Relaxed structures from a DFT study of the ligand transfer F* + AlCl(CH3)2 → Cl* + AlF(CH3)2, which hands Cl to a top Zn atom (originally bonded to 4 F and 1 O) on fluorinated wurtzite ZnO(10-10), with 11.9 F per nm²

They can include metastable forms and reference structures, such as a clean host or a free molecule. Learned potentials proposed many of the starting structures, and made any amorphous part.

A slab (AlC2ClF32H6O48Zn64), relaxed in r2SCAN+rVV10 with the first 72 atoms held:
154
Lattice="12.232 0 0 -5.4269 10.9622 0 0 0 30" pbc="T T F"
F 7.604 2.604 6
F 3.189 5.344 6
F -1.225 8.085 6
F 6.592 10.825 6
F 5.708 0.108 6.566
F 1.293 2.848 6.566
F 9.11 5.589 6.566
F 4.696 8.329 6.566
Zn 0.763 1.065 7.164
Zn 8.58 3.806 7.164
Zn 4.166 6.546 7.164
Zn -0.249 9.287 7.164
Zn 6.806 1.475 7.353
Zn 2.391 4.216 7.353
Zn -2.023 6.957 7.353
Zn 5.794 9.697 7.353
O 2.419 0.333 7.753
O 10.237 3.073 7.753
O 5.822 5.814 7.753
O 1.407 8.554 7.753
F 8.484 0.379 7.923
F 4.069 3.119 7.923
F -0.345 5.86 7.923
F 7.472 8.6 7.923
O 11.643 0.29 8.563
Zn 10.093 1.431 8.645
O 7.228 3.031 8.563
Zn 5.678 4.171 8.645
O 2.813 5.771 8.563
Zn 1.264 6.912 8.645
O -1.601 8.512 8.563
Zn -3.151 9.652 8.645
Zn 3.641 1.34 8.679
Zn -0.774 4.081 8.679
Zn 7.043 6.822 8.679
Zn 2.629 9.562 8.679
F 5.519 0.695 8.988
F 1.105 3.436 8.988
F 8.922 6.176 8.988
F 4.507 8.917 8.988
Zn 12.2 0.006 10.413
Zn 7.785 2.747 10.413
Zn 3.371 5.487 10.413
Zn -1.044 8.228 10.413
O 9.46 1.704 10.505
O 5.045 4.444 10.505
O 0.63 7.185 10.505
O -3.784 9.925 10.505
O 3.331 1.725 10.573
O -1.083 4.466 10.573
O 6.734 7.206 10.573
O 2.319 9.947 10.573
Zn 6.114 0.017 10.766
Zn 1.699 2.757 10.766
Zn -2.716 5.498 10.766
Zn 5.102 8.238 10.766
Zn 9.171 0.023 11.44
Zn 10.832 2.724 11.447
Zn 4.756 2.763 11.44
Zn 0.342 5.504 11.44
Zn 6.417 5.465 11.447
Zn -4.073 8.244 11.44
Zn 2.002 8.205 11.447
Zn -2.412 10.946 11.447
O 0.27 1.677 11.48
O 6.446 1.766 11.519
O 8.087 4.417 11.48
O 2.031 4.507 11.519
O -2.384 7.247 11.519
O 3.673 7.158 11.48
O -0.742 9.898 11.48
O 5.433 9.988 11.519
O 2.482 0.288 13.348
O 8.661 0.396 13.307
Zn 0.804 1.33 13.348
O 10.309 3.034 13.348
O 4.243 3.131 13.307
Zn 8.609 4.035 13.331
O 5.883 5.775 13.342
O -0.153 5.877 13.321
Zn 4.198 6.804 13.344
O 1.473 8.511 13.345
O 7.675 8.613 13.315
Zn -0.214 9.543 13.347
Zn 6.981 1.41 13.373
Zn 2.564 4.154 13.378
Zn -1.842 6.896 13.381
Zn 5.997 9.629 13.366
Zn 7.334 6.852 14.032
Zn 2.905 9.603 14.033
Zn 3.908 1.38 14.053
Zn -0.506 4.132 14.068
O 5.549 0.343 14.199
O 1.128 3.085 14.217
O 8.952 5.786 14.157
O 4.543 8.57 14.18
O 11.671 0.338 14.321
O 7.256 3.069 14.342
O 2.845 5.819 14.339
Zn 9.997 1.368 14.417
Zn 5.579 4.109 14.419
Zn 1.169 6.86 14.449
O -1.532 8.546 14.353
Zn -3.214 9.576 14.449
F 3.318 2.059 15.836
F 6.708 7.523 15.803
F 2.303 10.22 15.835
F -1.102 4.852 15.853
Zn 1.434 2.718 16.116
Zn 9.201 5.412 16.06
Zn 4.851 8.194 16.063
Zn 0.417 10.905 16.081
Zn 0.067 0.081 16.17
Zn 7.881 2.783 16.197
Zn 3.479 5.524 16.19
O 9.438 1.648 16.268
O 5.024 4.378 16.272
O 0.669 7.153 16.337
Zn -0.972 8.215 16.265
O -3.818 9.916 16.279
F -2.793 7.307 16.489
F 6.279 1.709 16.884
F 1.838 4.502 16.868
F 5.268 9.959 16.873
O 3.677 7.185 17.042
O -0.798 9.921 17.03
O 0.225 1.715 17.065
O 8.038 4.43 17.08
Zn 7.96 8.323 17.429
Zn 9.032 0.097 17.46
Zn 4.61 2.809 17.47
Zn 0.131 5.599 17.497
Zn 2.038 7.959 17.597
Zn 10.797 2.413 17.671
Zn 6.371 5.163 17.655
Zn -2.445 10.63 17.66
F 6.886 6.949 18.247
F 3.51 1.447 18.269
F -0.86 4.152 18.295
F 2.514 9.712 18.276
F -1.202 7.029 18.395
F 9.84 1.199 18.832
F 5.419 3.936 18.821
F -3.344 9.326 18.807
Cl 1.444 6.53 19.407
H 0.084 9.814 19.434
Al -0.711 7.441 20.042
C -0.371 9.331 20.303
H -1.305 9.86 20.521
H -1.372 5.139 20.92
H 0.296 9.499 21.153
C -1.446 6.163 21.294
H -2.504 6.363 21.487
H -0.935 6.2 22.26

A slab (AlC2ClF32H6O48Zn64), relaxed in r2SCAN+rVV10 with the first 72 atoms held:
154
Lattice="12.232 0 0 -5.4269 10.9622 0 0 0 30" pbc="T T F"
F 7.604 2.604 6
F 3.189 5.344 6
F -1.225 8.085 6
F 6.592 10.825 6
F 5.708 0.108 6.566
F 1.293 2.848 6.566
F 9.11 5.589 6.566
F 4.696 8.329 6.566
Zn 0.763 1.065 7.164
Zn 8.58 3.806 7.164
Zn 4.166 6.546 7.164
Zn -0.249 9.287 7.164
Zn 6.806 1.475 7.353
Zn 2.391 4.216 7.353
Zn -2.023 6.957 7.353
Zn 5.794 9.697 7.353
O 2.419 0.333 7.753
O 10.237 3.073 7.753
O 5.822 5.814 7.753
O 1.407 8.554 7.753
F 8.484 0.379 7.923
F 4.069 3.119 7.923
F -0.345 5.86 7.923
F 7.472 8.6 7.923
O 11.643 0.29 8.563
Zn 10.093 1.431 8.645
O 7.228 3.031 8.563
Zn 5.678 4.171 8.645
O 2.813 5.771 8.563
Zn 1.264 6.912 8.645
O -1.601 8.512 8.563
Zn -3.151 9.652 8.645
Zn 3.641 1.34 8.679
Zn -0.774 4.081 8.679
Zn 7.043 6.822 8.679
Zn 2.629 9.562 8.679
F 5.519 0.695 8.988
F 1.105 3.436 8.988
F 8.922 6.176 8.988
F 4.507 8.917 8.988
Zn 12.2 0.006 10.413
Zn 7.785 2.747 10.413
Zn 3.371 5.487 10.413
Zn -1.044 8.228 10.413
O 9.46 1.704 10.505
O 5.045 4.444 10.505
O 0.63 7.185 10.505
O -3.784 9.925 10.505
O 3.331 1.725 10.573
O -1.083 4.466 10.573
O 6.734 7.206 10.573
O 2.319 9.947 10.573
Zn 6.114 0.017 10.766
Zn 1.699 2.757 10.766
Zn -2.716 5.498 10.766
Zn 5.102 8.238 10.766
Zn 9.171 0.023 11.44
Zn 10.832 2.724 11.447
Zn 4.756 2.763 11.44
Zn 0.342 5.504 11.44
Zn 6.417 5.465 11.447
Zn -4.073 8.244 11.44
Zn 2.002 8.205 11.447
Zn -2.412 10.946 11.447
O 0.27 1.677 11.48
O 6.446 1.766 11.519
O 8.087 4.417 11.48
O 2.031 4.507 11.519
O -2.384 7.247 11.519
O 3.673 7.158 11.48
O -0.742 9.898 11.48
O 5.433 9.988 11.519
O 2.482 0.288 13.348
O 8.661 0.396 13.306
Zn 0.804 1.33 13.348
O 10.309 3.033 13.347
O 4.243 3.131 13.307
Zn 8.609 4.034 13.33
O 5.883 5.776 13.341
O -0.154 5.878 13.321
Zn 4.198 6.804 13.344
O 1.472 8.511 13.344
O 7.675 8.614 13.316
Zn -0.215 9.542 13.348
Zn 6.981 1.41 13.372
Zn 2.564 4.154 13.378
Zn -1.843 6.897 13.382
Zn 5.997 9.629 13.367
Zn 7.335 6.853 14.034
Zn 2.904 9.604 14.033
Zn 3.908 1.38 14.053
Zn -0.506 4.133 14.067
O 5.549 0.343 14.198
O 1.128 3.086 14.217
O 8.951 5.784 14.155
O 4.541 8.571 14.18
O 11.67 0.338 14.322
O 7.255 3.068 14.342
O 2.845 5.819 14.339
Zn 9.997 1.368 14.417
Zn 5.579 4.109 14.418
Zn 1.169 6.861 14.447
O -1.532 8.546 14.355
Zn -3.214 9.576 14.451
F 3.317 2.061 15.837
F 6.704 7.526 15.802
F 2.303 10.221 15.835
F -1.102 4.854 15.851
Zn 1.433 2.719 16.116
Zn 9.199 5.409 16.059
Zn 4.847 8.196 16.064
Zn 0.416 10.903 16.08
Zn 0.066 0.085 16.172
Zn 7.878 2.782 16.197
Zn 3.479 5.525 16.189
O 9.436 1.649 16.267
O 5.025 4.378 16.27
O 0.671 7.152 16.334
Zn -0.975 8.21 16.271
O -3.819 9.919 16.281
F -2.804 7.307 16.477
F 6.277 1.708 16.884
F 1.839 4.502 16.872
F 5.269 9.96 16.875
O 3.677 7.184 17.045
O -0.796 9.919 17.03
O 0.219 1.722 17.063
O 8.038 4.429 17.081
Zn 7.957 8.323 17.427
Zn 9.033 0.099 17.46
Zn 4.608 2.809 17.47
Zn 0.134 5.601 17.496
Zn 2.037 7.959 17.595
Zn 10.792 2.421 17.668
Zn 6.371 5.162 17.655
Zn -2.443 10.627 17.66
F 6.883 6.95 18.245
F 3.507 1.446 18.266
F -0.869 4.162 18.294
F 2.519 9.712 18.276
F -1.206 7.06 18.373
F 9.837 1.205 18.831
F 5.413 3.939 18.821
F -3.335 9.315 18.806
Cl 1.424 6.538 19.408
H 0.162 9.831 19.451
Al -0.732 7.48 20.023
C -0.355 9.363 20.292
H -1.279 9.923 20.465
H -1.459 5.195 20.891
H 0.272 9.508 21.177
C -1.512 6.22 21.266
H -2.569 6.448 21.437
H -1.021 6.242 22.242

A slab (AlC2ClF32H6O48Zn64), relaxed in r2SCAN+rVV10 with the first 72 atoms held:
154
Lattice="12.232 0 0 -5.4269 10.9622 0 0 0 30" pbc="T T F"
F 7.604 2.604 6
F 3.189 5.344 6
F -1.225 8.085 6
F 6.592 10.825 6
F 5.708 0.108 6.566
F 1.293 2.848 6.566
F 9.11 5.589 6.566
F 4.696 8.329 6.566
Zn 0.763 1.065 7.164
Zn 8.58 3.806 7.164
Zn 4.166 6.546 7.164
Zn -0.249 9.287 7.164
Zn 6.806 1.475 7.353
Zn 2.391 4.216 7.353
Zn -2.023 6.957 7.353
Zn 5.794 9.697 7.353
O 2.419 0.333 7.753
O 10.237 3.073 7.753
O 5.822 5.814 7.753
O 1.407 8.554 7.753
F 8.484 0.379 7.923
F 4.069 3.119 7.923
F -0.345 5.86 7.923
F 7.472 8.6 7.923
O 11.643 0.29 8.563
Zn 10.093 1.431 8.645
O 7.228 3.031 8.563
Zn 5.678 4.171 8.645
O 2.813 5.771 8.563
Zn 1.264 6.912 8.645
O -1.601 8.512 8.563
Zn -3.151 9.652 8.645
Zn 3.641 1.34 8.679
Zn -0.774 4.081 8.679
Zn 7.043 6.822 8.679
Zn 2.629 9.562 8.679
F 5.519 0.695 8.988
F 1.105 3.436 8.988
F 8.922 6.176 8.988
F 4.507 8.917 8.988
Zn 12.2 0.006 10.413
Zn 7.785 2.747 10.413
Zn 3.371 5.487 10.413
Zn -1.044 8.228 10.413
O 9.46 1.704 10.505
O 5.045 4.444 10.505
O 0.63 7.185 10.505
O -3.784 9.925 10.505
O 3.331 1.725 10.573
O -1.083 4.466 10.573
O 6.734 7.206 10.573
O 2.319 9.947 10.573
Zn 6.114 0.017 10.766
Zn 1.699 2.757 10.766
Zn -2.716 5.498 10.766
Zn 5.102 8.238 10.766
Zn 9.171 0.023 11.44
Zn 10.832 2.724 11.447
Zn 4.756 2.763 11.44
Zn 0.342 5.504 11.44
Zn 6.417 5.465 11.447
Zn -4.073 8.244 11.44
Zn 2.002 8.205 11.447
Zn -2.412 10.946 11.447
O 0.27 1.677 11.48
O 6.446 1.766 11.519
O 8.087 4.417 11.48
O 2.031 4.507 11.519
O -2.384 7.247 11.519
O 3.673 7.158 11.48
O -0.742 9.898 11.48
O 5.433 9.988 11.519
O 2.49 0.277 13.348
O 8.663 0.379 13.315
Zn 0.808 1.303 13.333
O 10.292 3.038 13.339
O 4.253 3.137 13.307
Zn 8.613 4.079 13.348
O 5.879 5.78 13.339
O -0.155 5.865 13.317
Zn 4.193 6.815 13.35
O 7.66 8.61 13.315
Zn 7.007 1.431 13.362
Zn 2.577 4.16 13.376
Zn -1.836 6.886 13.375
O 1.468 8.499 13.356
Zn -0.215 9.542 13.351
Zn 5.978 9.62 13.373
Zn 3.928 1.37 14.027
Zn -0.489 4.105 14.032
Zn 7.312 6.862 14.058
Zn 2.887 9.598 14.071
O 5.576 0.353 14.156
O 1.143 3.062 14.18
O 8.953 5.825 14.21
O 4.535 8.569 14.215
O 11.664 0.339 14.313
O 7.267 3.084 14.347
O 2.838 5.827 14.338
O -1.539 8.529 14.348
Zn 9.994 1.371 14.407
Zn 5.583 4.117 14.424
Zn -3.211 9.565 14.44
Zn 1.153 6.85 14.463
F 3.36 2.049 15.811
F -1.084 4.774 15.819
F 6.68 7.466 15.846
F 2.254 10.193 15.877
Zn 5.858 0.037 16.063
Zn 1.464 2.646 16.057
Zn 9.268 5.466 16.103
Zn 4.826 8.191 16.113
Zn 0.049 0.05 16.157
Zn 7.916 2.819 16.198
Zn 3.483 5.563 16.192
O 9.451 1.65 16.266
O 5.033 4.426 16.274
Zn -0.913 8.317 16.253
O -3.863 9.85 16.254
O 0.592 7.106 16.353
F 1.873 4.439 16.768
O -0.963 10.093 16.817
F 6.292 1.773 16.898
F -2.561 7.252 16.854
F 5.283 9.953 16.886
O 3.562 7.231 17.041
O 0.261 1.686 17.056
O 8.066 4.468 17.069
Zn 0.223 5.495 17.426
Zn 9.082 0.137 17.494
Zn 4.607 2.867 17.472
Zn 8.014 8.331 17.492
Zn 10.838 2.426 17.639
Zn -2.541 10.754 17.608
Zn 6.408 5.192 17.658
Zn 1.961 8.016 17.685
F -0.94 4.201 18.243
F 3.451 1.551 18.26
F 6.929 6.97 18.29
F 2.703 9.729 18.345
F 0.305 8.543 18.745
F 9.893 1.265 18.847
F 5.439 3.981 18.823
F -3.413 9.512 18.816
H -2.045 6.358 19.163
Cl 1.48 6.008 19.368
C -1.803 6.834 20.119
Al -0.031 7.629 20.213
H -2.569 7.595 20.299
H -1.928 6.061 20.882
H 1.848 8.761 21.51
C 0.839 8.415 21.752
H 0.285 9.28 22.128
H 0.925 7.708 22.58

A slab (ClF31O48Zn64), relaxed in r2SCAN+rVV10 with the first 72 atoms held:
144
Lattice="12.232 0 0 -5.4269 10.9622 0 0 0 30" pbc="T T F"
F 7.604 2.604 6
F 3.189 5.344 6
F -1.225 8.085 6
F 6.592 10.825 6
F 5.708 0.108 6.566
F 1.293 2.848 6.566
F 9.11 5.589 6.566
F 4.696 8.329 6.566
Zn 0.763 1.065 7.164
Zn 8.58 3.806 7.164
Zn 4.166 6.546 7.164
Zn -0.249 9.287 7.164
Zn 6.806 1.475 7.353
Zn 2.391 4.216 7.353
Zn -2.023 6.957 7.353
Zn 5.794 9.697 7.353
O 2.419 0.333 7.753
O 10.237 3.073 7.753
O 5.822 5.814 7.753
O 1.407 8.554 7.753
F 8.484 0.379 7.923
F 4.069 3.119 7.923
F -0.345 5.86 7.923
F 7.472 8.6 7.923
O 11.643 0.29 8.563
Zn 10.093 1.431 8.645
O 7.228 3.031 8.563
Zn 5.678 4.171 8.645
O 2.813 5.771 8.563
Zn 1.264 6.912 8.645
O -1.601 8.512 8.563
Zn -3.151 9.652 8.645
Zn 3.641 1.34 8.679
Zn -0.774 4.081 8.679
Zn 7.043 6.822 8.679
Zn 2.629 9.562 8.679
F 5.519 0.695 8.988
F 1.105 3.436 8.988
F 8.922 6.176 8.988
F 4.507 8.917 8.988
Zn 12.2 0.006 10.413
Zn 7.785 2.747 10.413
Zn 3.371 5.487 10.413
Zn -1.044 8.228 10.413
O 9.46 1.704 10.505
O 5.045 4.444 10.505
O 0.63 7.185 10.505
O -3.784 9.925 10.505
O 3.331 1.725 10.573
O -1.083 4.466 10.573
O 6.734 7.206 10.573
O 2.319 9.947 10.573
Zn 6.114 0.017 10.766
Zn 1.699 2.757 10.766
Zn -2.716 5.498 10.766
Zn 5.102 8.238 10.766
Zn 9.171 0.023 11.44
Zn 10.832 2.724 11.447
Zn 4.756 2.763 11.44
Zn 0.342 5.504 11.44
Zn 6.417 5.465 11.447
Zn -4.073 8.244 11.44
Zn 2.002 8.205 11.447
Zn -2.412 10.946 11.447
O 0.27 1.677 11.48
O 6.446 1.766 11.519
O 8.087 4.417 11.48
O 2.031 4.507 11.519
O -2.384 7.247 11.519
O 3.673 7.158 11.48
O -0.742 9.898 11.48
O 5.433 9.988 11.519
O 2.48 0.296 13.341
O 8.664 0.387 13.311
Zn 0.796 1.329 13.347
O 10.297 3.032 13.344
O 4.25 3.131 13.308
O 5.892 5.775 13.346
O -0.164 5.872 13.309
Zn 4.206 6.802 13.344
O 1.467 8.52 13.338
O 7.656 8.602 13.31
Zn -0.216 9.553 13.347
Zn 6.985 1.406 13.374
Zn 8.614 4.07 13.352
Zn 2.574 4.151 13.373
Zn -1.842 6.891 13.376
Zn 5.982 9.629 13.373
Zn -0.505 4.121 14.05
Zn 2.906 9.595 14.045
Zn 3.91 1.382 14.055
Zn 7.339 6.844 14.057
O 5.547 0.342 14.214
O 1.135 3.085 14.205
O 8.976 5.811 14.229
O 4.543 8.559 14.198
O 11.676 0.335 14.334
O 7.258 3.071 14.328
O 2.844 5.819 14.332
O -1.567 8.558 14.334
Zn 9.997 1.366 14.425
Zn 5.585 4.108 14.426
Zn 1.168 6.854 14.416
Zn -3.246 9.59 14.419
F 3.301 2.054 15.831
F 6.735 7.524 15.828
F 2.297 10.236 15.833
F -1.055 4.763 15.854
Zn 1.424 2.728 16.102
Zn 9.299 5.438 16.139
Zn 4.858 8.175 16.086
Zn 0.42 10.93 16.109
Zn 0.087 0.061 16.187
Zn 7.89 2.802 16.186
Zn 3.469 5.549 16.187
Zn -0.937 8.297 16.189
O 9.421 1.637 16.276
O 5.003 4.395 16.266
O 0.623 7.166 16.265
O -3.8 9.878 16.266
F 6.273 1.741 16.879
F 1.838 4.505 16.892
F -2.548 7.235 16.881
F 5.276 9.951 16.857
O 0.212 1.723 17.048
O 7.996 4.476 17.006
O 3.638 7.203 17.052
O -0.792 9.943 17.071
Zn 9.016 0.06 17.45
Zn 4.607 2.841 17.473
Zn 0.226 5.656 17.502
Zn 8.008 8.324 17.473
Zn 6.363 5.193 17.649
Zn 1.995 7.961 17.639
Zn 10.775 2.365 17.677
Zn -2.449 10.662 17.668
F 3.503 1.485 18.262
F 6.906 6.965 18.263
F 2.463 9.724 18.282
Cl -1.212 4.39 18.716
F 9.9 1.077 18.825
F 5.428 3.963 18.819
F 1.062 6.783 18.843
F -3.439 9.469 18.825
